Relaxed crystal structures

NbTc (Pm-3m), relaxed in r2SCAN:
{"group": "Pm-3m", "cell": {"a": 3.175}, "sites": [["Nb", "1a", 0, 0, 0], ["Tc", "1b", 0.5, 0.5, 0.5]]}

FeSi (Pm-3m), relaxed in r2SCAN:
{"group": "Pm-3m", "cell": {"a": 2.727}, "sites": [["Fe", "1a", 0, 0, 0], ["Si", "1b", 0.5, 0.5, 0.5]]}

TiTc (Pm-3m), relaxed in r2SCAN:
{"group": "Pm-3m", "cell": {"a": 3.09}, "sites": [["Ti", "1a", 0, 0, 0], ["Tc", "1b", 0.5, 0.5, 0.5]]}

NbTc (Fd-3m), relaxed in r2SCAN:
{"group": "Fd-3m", "origin": 1, "cell": {"a": 6.337}, "sites": [["Nb", "8a", 0, 0, 0], ["Tc", "8b", 0.5, 0.5, 0.5]]}

NbTc (P4/nmm), relaxed in r2SCAN:
{"group": "P4/nmm", "origin": 2, "cell": {"a": 3.175, "c": 6.385}, "sites": [["Nb", "2c", 0.25, 0.25, 0.1373], ["Tc", "2c", 0.25, 0.25, 0.6295]]}
